Relaxed structures from a DFT study of a Si vacancy near the interface of HfO2/SiO2 on Si0.75Ge0.25(001) strained to Si

They can include metastable forms and reference structures, such as a clean host or a free molecule. Learned potentials proposed many of the starting structures, and made any amorphous part.

A periodic cell (Ge22H4Hf33O130Si99, charge +1, net moment 1 μB), relaxed in HSE06:
288
Lattice="10.8885 0 0 0 10.8885 0 1.0626 -0.3853 38.1647" pbc="T T T"
O 2.868 2.697 0.133
O 8.34 8.07 0.193
Si 9.496 9.211 0.235
Si 1.612 1.688 0.347
Si 4.066 3.799 0.253
Si 2.019 7.013 0.303
Si 4.093 9.341 0.324
Si 7.221 6.925 0.433
Si 7.513 1.744 0.511
Si 9.149 3.505 0.531
Si 0.265 8.075 1.53
Ge 2.839 -0.002 1.585
Si 5.691 2.709 1.644
Si 8.524 -0.012 1.659
Si 3.08 5.448 1.651
Ge 5.603 8.117 1.671
Ge 0.08 2.683 1.795
Ge 8.309 5.322 1.777
Si 4.317 1.308 2.976
Ge 1.575 4.147 3.016
Si 9.832 6.721 2.99
Si 1.536 9.45 3.009
Ge 7.04 9.548 3.002
Si 4.346 6.731 3.139
Si 9.78 1.218 3.203
Si 6.927 4.011 3.178
Si 5.632 -0.032 4.409
Ge 2.948 2.672 4.383
Si 2.927 8.122 4.405
Ge 8.423 8.088 4.375
Si 8.362 2.627 4.466
Si 0.221 5.433 4.465
Si 5.658 5.397 4.547
Si 0.27 10.767 4.503
Si 1.605 1.297 5.824
Si 7.004 1.268 5.803
Si 4.273 4.029 5.823
Si 9.751 4.021 5.804
Si 1.588 6.771 5.796
Si 7.06 6.751 5.847
Si 9.761 9.437 5.812
Si 4.307 9.469 5.798
Si 2.984 -0.032 7.181
Ge 5.638 2.639 7.169
Si 0.222 2.653 7.179
Ge 2.924 5.399 7.215
Si 8.43 5.398 7.197
Si 5.677 8.108 7.194
Ge 11.082 8.062 7.21
Ge 8.375 10.775 7.205
Si 4.318 1.286 8.6
Si 9.764 1.289 8.555
Si 1.537 4.022 8.587
Ge 7.03 4.036 8.567
Si 4.355 6.74 8.59
Si 9.733 6.713 8.647
Si 7.032 9.385 8.638
Ge 1.591 9.493 8.561
Si 5.715 -0.065 9.939
Si 11.057 -0.083 9.938
Si 2.958 2.699 9.904
Ge 8.398 2.626 9.977
Si 5.68 5.381 9.989
Si 11.088 5.362 10
Ge 2.984 8.104 9.978
Si 8.363 8.007 10.074
Si 1.603 1.29 11.153
Si 4.332 4.024 11.342
Si 1.561 6.751 11.341
Si 4.413 9.478 11.304
Si 7.02 1.263 11.391
Si 9.706 4.03 11.364
Si 9.703 9.47 11.379
Si 7.046 6.556 11.495
Ge 3.014 0.029 12.549
Ge 11.12 2.577 12.546
Si 5.656 2.626 12.709
Si 2.977 5.432 12.665
Si 11.083 8.109 12.706
Si 8.356 -0.066 12.816
Ge 5.756 8.119 12.755
Ge 8.319 5.068 13.056
Ge 1.59 4.023 13.897
Si 1.591 9.582 13.88
Si 4.327 1.303 14.118
Si 9.757 1.333 14.069
Si 9.74 6.764 14.092
Si 4.118 6.976 14.075
Ge 7.048 9.482 14.36
Si 8.781 3.204 15.135
Si 0.534 0.199 15.334
Si 2.677 2.486 15.266
Si 11.039 5.26 15.259
Si 3.21 8.821 15.386
Si 5.082 10.386 15.435
Si 8.276 7.806 15.62
Si 5.554 6.2 15.687
O 1.602 1.355 15.751
O 9.936 4.137 15.809
O 7.038 6.707 15.894
O 7.87 2.649 16.375
H 0.941 5.849 16.358
O 3.065 3.314 16.607
O 11.178 10.257 16.723
H 5.33 -0.112 16.85
O 2.461 8.664 16.854
O 4.974 5.564 17.005
O 8.863 8.08 17.119
Si 1.253 9.378 17.712
Si 7.721 2.825 18.008
Si 2.512 3.385 18.132
O 6.298 3.602 18.1
O 10.012 5.93 18.098
O 0.981 3.95 18.18
Si 5.179 4.711 18.39
Si 9.763 7.505 18.36
O 11.193 8.255 18.37
O 9.117 3.51 18.496
O 2.635 1.91 18.738
Si 10.416 4.487 18.743
O 3.686 4.28 18.839
O 7.436 1.5 18.883
O 1.938 10.277 18.855
O 5.855 5.648 19.502
Si 2.028 0.775 19.701
O 8.978 7.746 19.771
O 11.416 1.287 20.045
O 6.624 10.136 20.047
Si 7.466 0.636 20.274
O 10.616 4.706 20.31
O 9.058 0.364 20.514
O 2.9 0.61 21.031
Si 6.354 5.245 21.004
Si 10.322 1.08 21.193
O 7.793 4.58 21.217
Si 9.178 8.027 21.365
Hf 5.989 8.869 21.415
O 5.256 4.203 21.607
O 6.979 1.309 21.656
O 6.368 6.723 21.678
O 10.366 8.973 21.692
O 3.243 5.812 21.811
O 10 2.467 22.032
Hf 9.68 4.506 21.983
O 4.156 8.279 22.017
O 9.289 6.624 22.219
O 7.842 8.634 22.162
O 2.825 3.199 22.326
O 1.556 7.757 22.276
Si 3.86 4.42 22.358
O 10.928 0.303 22.479
Si 3.014 7.244 22.512
O 5.405 10.316 22.686
Hf 3.113 1.082 22.945
O 11.255 4.853 23.28
Hf 0.676 9.273 23.255
O 2.565 10.002 23.417
Hf 7.559 6.7 23.497
Hf 6.562 0.928 23.599
O 4.872 1.994 23.702
O 1.536 1.855 23.837
O 3.812 4.656 24.005
O 6.453 5.067 23.966
Hf 10.401 1.576 24.104
O 8.372 2.035 24.097
O 8.834 4.913 24.087
O 3.343 7.265 24.18
O 5.871 7.667 24.218
Hf 1.814 3.869 24.32
Hf 4.438 9.249 24.261
O 11.45 7.868 24.785
O 10.631 -0.241 24.88
Hf 10.408 6.075 24.878
O 8.725 7.491 24.939
O 6.214 10.23 24.991
Hf 5.026 5.966 25.143
O 3.692 0.379 25.185
Hf 7.473 3.655 25.162
O 10.983 3.107 25.401
O 6.561 1.731 25.636
O 1.363 5.527 25.59
Hf 4.528 2.226 25.849
O 2.695 3.033 26.018
O 5.564 4.051 26.069
Hf 2.144 7.358 26.148
O 3.7 8.822 26.154
O 6.696 6.294 26.475
O 3.738 6.072 26.652
O 8.601 9.796 26.66
O 9.779 6.029 26.754
Hf 6.817 -0.211 26.867
Hf 8.292 7.614 26.942
Hf 10.52 10.455 26.934
O 1.449 0.804 26.999
O 1.272 9.147 27.014
O 7.969 3.779 27.053
Hf 3.01 10.503 27.057
O 9.919 1.484 27.176
Hf 0.925 2.74 27.304
O 4.687 0.919 27.473
O 6.494 8.862 27.694
Hf 6.503 4.944 28.052
O 1.928 6.928 28.206
O 9.962 7.959 28.176
O 7.247 1.166 28.301
O 10.373 3.936 28.346
Hf 8.861 2.517 28.524
O 2.236 3.81 28.456
O 4.905 3.697 28.61
Hf 3.365 5.499 28.636
O 8.017 6.196 28.699
Hf 9.95 5.879 28.898
O 5.208 6.424 28.984
O 2.769 9.742 29.012
O 10.622 10.351 29.012
Hf 0.824 8.53 29.124
Hf 5.592 1.898 29.349
O 0.916 1.893 29.504
Hf 5.764 8.365 29.534
O 7.293 3.482 29.558
O 5.399 10.509 29.794
O 3.724 1.526 30.035
Hf 2.357 2.992 30.342
O 11.061 6.952 30.259
O 9.256 1.875 30.407
O 2.89 5.123 30.517
O 7.371 8.231 30.522
Hf 10.892 0.502 30.727
Hf 3.604 10.383 30.67
O 9.544 4.646 30.921
O 4.415 8.502 31.043
O 0.902 9.369 31.03
O 5.86 2.493 31.396
Hf 7.93 3.243 31.55
O 1.946 0.854 31.749
O 1.075 3.695 31.816
Si 10.591 4.496 32.132
Si 7.715 8.418 32.087
O 3.526 3.403 32.2
O 7.08 4.92 32.252
O 9.176 7.86 32.342
Hf 11.163 7.873 32.295
O 9.887 0.102 32.421
O 2.405 7.221 32.412
O 7.47 9.962 32.468
Hf 2.526 5.195 32.605
Si 4.833 2.602 32.664
O 7.829 1.715 32.794
O 11.248 5.819 32.767
O 3.211 9.844 32.85
O 6.52 7.595 32.911
O 4.245 1.126 33.025
Si 8.421 0.251 33.075
Si 2.74 0.477 33.139
O 4.742 5.961 33.097
Hf 4.061 7.961 33.115
O 9.802 3.578 33.247
Si 6.389 5.947 33.252
O 5.426 3.295 34.017
O 11.185 8.693 34.107
O 1.922 0.778 34.46
O 2.455 5.188 34.566
O 8.285 0.052 34.697
O 7.192 5.843 34.671
Si 10.002 3.412 34.903
O 3.431 7.598 34.975
O 11.525 2.866 35.267
O 8.819 2.473 35.439
O 9.271 7.434 35.432
O 3.5 2.499 35.516
Si 5.123 2.756 35.54
O 9.635 4.882 35.452
Si 10.768 8.102 35.537
Si 1.967 1.928 35.608
Si 8.492 6.032 35.636
Si 2.461 6.43 35.593
Si 7.827 1.213 35.717
O 6.216 1.538 35.66
O 11.845 6.953 35.889
O 5.455 3.721 36.818
O 10.822 9.152 36.811
O 1.883 1.213 37.062
O 2.867 5.843 37.062
O 7.877 5.946 37.138
O 8.128 0.74 37.225
H 5.816 9.536 37.293
H 10.706 3.567 37.382
O 4.037 7.868 38.015

A periodic cell (Ge22H4Hf33O130Si99, charge +1, net moment 1 μB), relaxed in HSE06:
288
Lattice="10.8885 0 0 0 10.8885 0 1.0626 -0.3853 38.1647" pbc="T T T"
O 2.865 2.706 0.124
Si 4.062 3.807 0.246
O 8.331 8.086 0.177
Si 9.492 9.22 0.225
Si 1.61 1.695 0.336
Si 2.01 7.015 0.298
Si 4.086 9.343 0.301
Si 7.216 6.937 0.415
Si 7.509 1.75 0.504
Si 9.146 3.51 0.512
Si 0.259 8.082 1.519
Ge 2.838 0.004 1.561
Si 8.522 -0.004 1.65
Si 5.69 2.718 1.636
Si 3.074 5.453 1.647
Ge 8.309 5.334 1.745
Ge 5.597 8.125 1.651
Ge 0.075 2.689 1.778
Si 4.309 1.313 2.957
Ge 1.565 4.149 3.005
Si 9.822 6.724 2.973
Si 1.536 9.461 2.987
Ge 7.031 9.555 2.985
Si 4.345 6.742 3.123
Si 9.78 1.226 3.189
Si 6.936 4.032 3.154
Si 5.623 -0.025 4.391
Ge 2.939 2.673 4.367
Si 8.37 2.652 4.439
Si 0.203 5.433 4.447
Si 2.926 8.136 4.383
Ge 8.412 8.092 4.356
Si 5.662 5.408 4.524
Si 0.273 10.776 4.483
Si 1.605 1.296 5.819
Si 6.991 1.309 5.752
Si 4.27 4.04 5.788
Si 9.759 4.014 5.812
Si 1.573 6.78 5.752
Si 7.053 6.759 5.836
Si 9.754 9.449 5.777
Si 4.301 9.477 5.789
Ge 8.377 -0.051 7.125
Ge 5.617 2.645 7.144
Si 2.978 -0.031 7.184
Si 0.252 2.656 7.2
Ge 2.915 5.414 7.158
Si 8.408 5.385 7.182
Si 5.672 8.118 7.183
Ge 11.072 8.063 7.166
Si 9.76 1.285 8.54
Ge 1.575 9.473 8.539
Si 7.034 9.48 8.544
Si 4.313 1.3 8.601
Si 1.617 4.025 8.588
Ge 6.984 4.04 8.56
Si 4.312 6.741 8.556
Si 9.736 6.7 8.594
Si 5.705 -0.053 9.926
Ge 8.358 2.611 9.944
Si 11.123 5.357 9.941
Si 8.378 8.111 9.902
Si 11.051 10.779 9.918
Si 3.036 2.725 9.977
Si 5.587 5.372 9.967
Ge 2.962 8.094 9.975
Si 1.585 1.297 11.103
Si 6.935 6.799 11.203
Si 9.718 4.024 11.254
Si 1.57 6.705 11.345
Si 4.368 9.509 11.286
Si 7.034 1.222 11.397
Si 9.73 9.385 11.354
Si 4.423 4.012 11.539
Ge 2.997 0.074 12.526
Ge 11.038 2.503 12.489
Ge 8.395 5.543 12.506
Ge 5.677 8.133 12.73
Si 11.12 8.052 12.738
Si 2.864 5.356 12.77
Si 8.357 10.697 12.752
Si 5.891 2.584 12.95
Si 1.629 9.574 13.869
Si 9.724 1.188 14.014
O 7.035 3.178 14.041
Ge 1.34 3.961 13.962
Si 4.284 1.323 14.138
Si 9.685 6.734 14.103
Si 4.072 6.941 14.081
Ge 6.997 9.457 14.344
Si 8.432 2.899 14.918
Si 10.186 4.65 15.014
Si 0.52 0.148 15.311
Si 2.581 2.486 15.278
Si 3.21 8.796 15.394
Si 5.041 10.387 15.441
Si 8.23 7.785 15.619
Si 5.511 6.211 15.703
O 1.558 1.317 15.78
O 7.022 6.649 15.871
O 8.009 2.439 16.432
H 10.557 4.697 16.428
O 3.04 3.313 16.596
O 11.143 10.214 16.7
O 2.433 8.64 16.849
H 5.327 -0.139 16.857
O 4.949 5.593 17.034
O 8.839 8.037 17.115
Si 1.234 9.374 17.705
Si 7.802 2.806 18.004
O 6.405 3.649 17.977
Si 2.554 3.379 18.144
O 1.054 4.003 18.242
O 10.053 5.957 18.185
Si 5.249 4.69 18.372
Si 9.745 7.522 18.383
O 11.164 8.286 18.396
O 9.194 3.525 18.458
O 2.64 1.896 18.731
O 3.781 4.205 18.839
Si 10.473 4.507 18.786
O 1.931 10.282 18.835
O 7.449 1.561 18.963
O 5.912 5.607 19.503
Si 2.029 0.768 19.698
O 8.944 7.781 19.783
O 11.419 1.286 20.05
O 6.628 10.155 20.073
Si 7.479 0.648 20.317
O 10.641 4.678 20.359
O 9.068 0.355 20.546
O 2.9 0.599 21.03
Si 6.37 5.23 21.021
Si 10.339 1.073 21.21
O 7.804 4.555 21.245
Si 9.168 8.03 21.38
Hf 5.992 8.871 21.427
O 5.261 4.197 21.619
O 6.996 1.31 21.702
O 6.379 6.714 21.681
O 10.361 8.966 21.713
O 3.246 5.804 21.817
Hf 9.682 4.494 22.016
O 4.162 8.27 22.018
O 10.011 2.454 22.058
O 9.281 6.618 22.22
O 7.837 8.635 22.19
O 2.831 3.19 22.33
O 1.562 7.752 22.28
Si 3.863 4.413 22.365
O 10.959 0.296 22.488
Si 3.02 7.237 22.516
O 5.403 10.314 22.703
Hf 3.118 1.073 22.946
O 11.263 4.854 23.302
Hf 0.683 9.264 23.265
O 2.573 9.995 23.426
Hf 7.562 6.699 23.51
Hf 6.565 0.917 23.63
O 4.873 1.986 23.718
O 1.549 1.849 23.854
O 3.814 4.649 24.012
O 6.458 5.061 23.973
Hf 10.411 1.567 24.117
O 8.381 2.028 24.123
O 8.84 4.91 24.105
O 3.346 7.259 24.185
O 5.872 7.66 24.227
Hf 1.82 3.862 24.333
Hf 4.439 9.243 24.275
O 11.458 7.858 24.795
Hf 10.415 6.069 24.896
O 10.633 10.635 24.888
O 8.732 7.486 24.951
O 6.216 10.217 25.009
Hf 5.03 5.958 25.149
O 3.697 0.369 25.199
Hf 7.477 3.649 25.172
O 10.988 3.099 25.41
O 1.367 5.518 25.611
O 6.562 1.722 25.655
Hf 4.529 2.22 25.86
O 2.699 3.029 26.033
O 5.567 4.044 26.076
Hf 2.15 7.351 26.159
O 3.703 8.813 26.167
O 6.7 6.286 26.481
O 3.744 6.065 26.66
O 8.601 9.791 26.673
O 9.78 6.022 26.769
Hf 6.817 -0.22 26.884
Hf 10.52 10.448 26.943
O 1.45 0.797 27.005
Hf 8.293 7.609 26.952
O 1.273 9.141 27.022
O 7.973 3.774 27.063
Hf 3.011 10.497 27.065
O 9.921 1.478 27.183
Hf 0.927 2.733 27.314
O 4.689 0.913 27.485
O 6.495 8.85 27.703
Hf 6.505 4.939 28.058
O 1.935 6.925 28.216
O 9.963 7.954 28.186
O 7.251 1.159 28.314
O 10.375 3.93 28.355
Hf 8.864 2.511 28.53
O 2.237 3.804 28.465
O 4.906 3.691 28.614
Hf 3.368 5.492 28.643
O 8.017 6.192 28.708
Hf 9.949 5.872 28.909
O 5.21 6.416 28.993
O 2.768 9.737 29.02
O 10.623 10.347 29.019
Hf 0.826 8.525 29.131
Hf 5.594 1.894 29.354
O 0.918 1.886 29.508
Hf 5.765 8.356 29.541
O 7.294 3.476 29.563
O 5.401 10.5 29.798
O 3.727 1.52 30.042
Hf 2.357 2.984 30.349
O 11.065 6.945 30.266
O 9.26 1.874 30.415
O 2.893 5.117 30.524
O 7.375 8.226 30.525
Hf 10.893 0.497 30.733
Hf 3.607 10.378 30.675
O 9.544 4.647 30.92
O 4.414 8.495 31.047
O 0.901 9.365 31.036
O 5.859 2.491 31.399
Hf 7.93 3.239 31.554
O 1.947 0.85 31.751
O 1.071 3.691 31.817
Si 10.589 4.494 32.131
Si 7.715 8.414 32.09
O 3.521 3.395 32.207
O 7.076 4.919 32.245
O 9.175 7.854 32.348
Hf 11.163 7.868 32.297
O 9.884 0.099 32.426
O 2.403 7.217 32.416
O 7.468 9.958 32.471
Hf 2.524 5.19 32.608
Si 4.832 2.598 32.666
O 7.824 1.71 32.796
O 11.245 5.814 32.771
O 6.515 7.591 32.91
O 3.213 9.84 32.853
O 4.248 1.121 33.028
Si 8.418 0.247 33.077
Si 2.742 0.473 33.141
O 4.738 5.956 33.096
Hf 4.059 7.956 33.118
O 9.792 3.575 33.242
Si 6.386 5.943 33.246
O 5.428 3.297 34.015
O 11.189 8.696 34.104
O 1.921 0.776 34.459
O 2.451 5.184 34.568
O 8.28 0.049 34.699
O 7.192 5.839 34.662
Si 9.996 3.412 34.898
O 3.43 7.594 34.977
O 11.521 2.867 35.255
O 8.815 2.472 35.436
O 9.633 4.882 35.446
O 9.272 7.436 35.423
O 3.497 2.504 35.509
Si 5.121 2.76 35.537
Si 10.768 8.105 35.533
Si 1.964 1.933 35.6
Si 8.491 6.035 35.625
Si 2.457 6.428 35.593
Si 7.821 1.213 35.714
O 6.211 1.54 35.659
O 11.842 6.955 35.889
O 5.453 3.729 36.812
O 10.822 9.16 36.802
O 1.878 1.219 37.054
O 2.859 5.838 37.062
O 7.87 5.955 37.124
O 8.122 0.739 37.222
H 5.808 9.531 37.265
H 10.707 3.562 37.362
O 4.028 7.869 38.004

A periodic cell (Ge22H4Hf33O130Si99), relaxed in HSE06:
288
Lattice="10.8885 0 0 0 10.8885 0 1.0626 -0.3853 38.1647" pbc="T T T"
O 2.827 2.759 0.102
O 8.295 8.13 0.15
Si 4.034 3.851 0.234
Si 9.462 9.259 0.21
Si 1.584 1.738 0.336
Si 1.983 7.056 0.296
Si 4.046 9.387 0.28
Si 7.187 6.977 0.406
Si 7.482 1.79 0.5
Si 9.113 3.554 0.497
Ge 2.809 0.049 1.55
Si 0.226 8.127 1.502
Si 8.497 0.04 1.639
Si 5.659 2.765 1.616
Si 3.053 5.502 1.637
Ge 5.562 8.173 1.627
Ge 8.275 5.376 1.736
Ge 10.932 2.743 1.764
Si 4.277 1.37 2.935
Si 9.783 6.776 2.949
Ge 1.533 4.209 2.987
Si 1.495 9.514 2.97
Ge 6.994 9.606 2.964
Si 6.889 4.082 3.143
Si 4.313 6.799 3.111
Si 9.743 1.285 3.176
Ge 2.908 2.731 4.34
Ge 8.374 8.141 4.33
Si 5.588 0.037 4.363
Si 8.322 2.704 4.427
Si 0.169 5.499 4.421
Si 2.886 8.194 4.362
Si 5.623 5.467 4.516
Si 0.234 10.834 4.465
Si 6.947 1.355 5.746
Si 1.525 6.851 5.734
Si 9.71 9.5 5.749
Si 1.571 1.363 5.786
Si 4.223 4.099 5.774
Si 9.709 4.092 5.771
Si 7.016 6.825 5.82
Si 4.256 9.552 5.752
Ge 8.325 -0.032 7.112
Ge 5.574 2.706 7.128
Si 11.083 2.726 7.133
Ge 2.85 5.473 7.134
Si 5.622 8.201 7.141
Si 2.938 0.039 7.155
Si 8.388 5.469 7.165
Ge 11.04 8.149 7.157
Si 9.737 1.328 8.462
Si 1.505 4.098 8.543
Ge 6.967 4.107 8.512
Si 4.245 6.842 8.486
Ge 1.535 9.571 8.535
Si 4.254 1.367 8.581
Si 9.702 6.806 8.593
Si 6.97 9.521 8.556
Si 5.555 5.489 9.84
Si 5.65 0.019 9.919
Si 11.012 0.003 9.912
Ge 8.352 2.633 9.851
Si 2.906 2.786 9.899
Si 11.073 5.46 9.944
Si 8.334 8.178 9.943
Ge 2.912 8.175 9.95
Si 1.512 1.402 11.158
Si 9.657 4.06 11.184
Si 6.9 6.795 11.207
Si 7.001 1.33 11.346
Si 4.286 4.154 11.294
Si 4.331 9.558 11.28
Si 1.536 6.805 11.358
Si 9.655 9.562 11.359
Ge 2.971 0.146 12.522
Ge 10.995 2.694 12.547
Ge 8.015 5.154 12.508
Si 5.868 2.961 12.592
Si 3.007 5.548 12.725
Si 10.971 8.123 12.679
Ge 5.648 8.155 12.703
Si 8.302 -0.003 12.837
Si 1.553 9.602 13.848
Ge 1.521 4.121 13.869
Si 9.46 6.688 13.938
Si 4.413 1.49 14.005
Si 9.573 1.535 14.103
Si 4.41 6.798 14.241
Ge 6.975 9.447 14.333
Si 0.463 0.293 15.248
Si 2.672 2.555 15.163
Si 10.823 5.277 15.162
O 7.21 4.383 15.324
Si 3.233 8.771 15.316
Si 5.027 10.472 15.324
Si 8.475 3.291 15.445
O 1.626 1.383 15.611
Si 6.34 5.798 15.569
Si 8.014 7.585 15.593
O 9.793 4.172 15.849
H 0.656 6.04 16.206
O 3.089 3.317 16.535
H 5.286 -0.031 16.742
O 8.081 2.315 16.683
O 11.14 10.372 16.662
O 2.414 8.723 16.776
O 5.506 5.604 16.965
O 8.703 7.83 17.098
Si 1.204 9.445 17.613
Si 2.639 3.433 18.079
Si 7.872 2.734 18.232
O 1.112 4.013 18.206
O 10.091 5.907 18.212
O 11.088 8.34 18.244
O 6.488 3.565 18.278
Si 5.402 4.75 18.327
Si 9.722 7.474 18.325
O 9.269 3.459 18.672
O 3.863 4.342 18.673
O 2.724 1.975 18.756
Si 10.551 4.479 18.825
O 1.901 10.331 18.781
O 7.525 1.449 19.112
O 5.944 5.662 19.544
Si 2.071 0.805 19.649
O 9.005 7.741 19.788
O 0.58 1.331 20.048
O 6.708 10.046 20.14
Si 7.575 0.516 20.415
O 10.774 4.684 20.4
O 9.169 0.24 20.62
O 2.933 0.579 20.992
Si 6.405 5.188 21.022
Si 10.423 1.037 21.218
O 7.846 4.522 21.257
Si 9.211 7.976 21.384
Hf 6.026 8.778 21.468
O 5.299 4.145 21.619
O 6.403 6.647 21.744
O 7.102 1.189 21.795
O 3.273 5.75 21.841
O 10.383 8.926 21.765
Hf 9.739 4.46 21.998
O 4.181 8.216 22.05
O 10.049 2.403 22.08
O 9.331 6.564 22.233
O 7.879 8.555 22.218
O 2.865 3.142 22.329
O 1.586 7.697 22.31
Si 3.903 4.358 22.368
O 11.092 0.274 22.483
Si 3.043 7.18 22.54
O 5.441 10.242 22.737
Hf 3.141 1.027 22.909
O 11.297 4.803 23.324
Hf 0.722 9.225 23.282
O 2.62 9.954 23.434
Hf 7.606 6.635 23.524
Hf 6.597 0.839 23.682
O 4.897 1.912 23.724
O 1.608 1.812 23.887
O 3.858 4.584 24.022
O 6.492 5 24.001
Hf 10.457 1.533 24.111
O 8.875 4.867 24.125
O 8.425 1.975 24.172
O 3.372 7.201 24.212
O 5.902 7.604 24.244
Hf 1.859 3.82 24.346
Hf 4.465 9.189 24.295
O 11.492 7.819 24.82
Hf 10.449 6.027 24.907
O 10.655 10.598 24.888
O 8.765 7.447 24.967
O 6.241 10.15 25.054
O 3.73 0.312 25.238
Hf 7.517 3.598 25.186
Hf 5.06 5.906 25.162
O 11.02 3.052 25.421
O 1.396 5.472 25.631
O 6.585 1.671 25.683
Hf 4.548 2.174 25.858
O 2.727 2.995 26.061
O 5.599 3.994 26.103
Hf 2.177 7.308 26.178
O 3.725 8.765 26.194
O 6.722 6.253 26.496
O 3.774 6.017 26.678
O 8.625 9.759 26.691
O 9.808 5.984 26.781
Hf 6.843 -0.255 26.917
Hf 10.546 10.418 26.947
O 1.471 0.761 27.017
Hf 8.319 7.572 26.96
O 1.295 9.108 27.037
O 8.001 3.741 27.081
Hf 3.036 10.461 27.078
O 9.943 1.444 27.204
Hf 0.95 2.698 27.325
O 4.704 0.896 27.511
O 6.519 8.814 27.725
Hf 6.526 4.906 28.066
O 1.96 6.892 28.234
O 9.986 7.921 28.194
O 7.272 1.129 28.343
O 10.4 3.897 28.368
Hf 8.887 2.482 28.544
O 2.253 3.772 28.484
O 4.918 3.678 28.642
Hf 3.394 5.454 28.659
O 8.04 6.159 28.716
Hf 9.971 5.84 28.917
O 5.231 6.388 29.011
O 2.783 9.706 29.041
O 10.636 10.316 29.027
Hf 0.845 8.496 29.14
Hf 5.604 1.872 29.361
O 0.931 1.852 29.518
O 7.309 3.448 29.572
Hf 5.776 8.325 29.553
O 5.415 10.475 29.809
O 3.74 1.498 30.059
O 11.082 6.919 30.277
O 9.277 1.855 30.433
Hf 2.363 2.956 30.364
O 2.901 5.091 30.54
O 7.388 8.203 30.533
Hf 10.901 0.468 30.743
Hf 3.623 10.357 30.687
O 9.55 4.633 30.915
O 0.904 9.342 31.047
O 4.424 8.472 31.06
O 5.862 2.479 31.406
Hf 7.936 3.222 31.561
O 1.954 0.829 31.759
O 1.069 3.669 31.825
Si 10.59 4.477 32.13
Si 7.721 8.39 32.099
O 3.515 3.37 32.222
O 7.077 4.904 32.239
Hf 11.167 7.846 32.303
O 9.887 0.078 32.437
O 2.404 7.198 32.421
O 9.178 7.824 32.357
O 7.474 9.932 32.482
Hf 2.523 5.171 32.618
Si 4.835 2.581 32.672
O 7.821 1.686 32.793
O 11.248 5.793 32.778
O 6.513 7.572 32.911
O 3.219 9.823 32.862
O 4.256 1.101 33.036
Si 8.419 0.228 33.086
Si 2.748 0.457 33.149
O 4.736 5.936 33.099
Hf 4.062 7.937 33.124
O 9.775 3.567 33.234
Si 6.383 5.923 33.245
O 5.429 3.294 34.011
O 11.187 8.697 34.096
O 1.92 0.767 34.461
O 2.445 5.182 34.578
O 8.268 0.045 34.708
O 7.189 5.824 34.658
Si 9.982 3.41 34.893
O 3.425 7.589 34.978
O 11.508 2.864 35.234
O 8.796 2.475 35.424
O 9.627 4.884 35.435
O 9.264 7.438 35.405
O 3.485 2.508 35.491
Si 5.108 2.767 35.535
Si 10.757 8.114 35.526
Si 1.953 1.935 35.593
Si 8.486 6.037 35.621
Si 2.445 6.43 35.599
Si 7.804 1.216 35.714
O 6.194 1.543 35.658
O 11.83 6.963 35.881
O 5.435 3.752 36.794
O 10.803 9.181 36.781
O 1.858 1.237 37.048
O 2.842 5.853 37.069
O 7.859 5.971 37.114
O 8.105 0.756 37.222
H 5.76 9.575 37.239
H 10.666 3.601 37.342
O 3.986 7.914 37.978
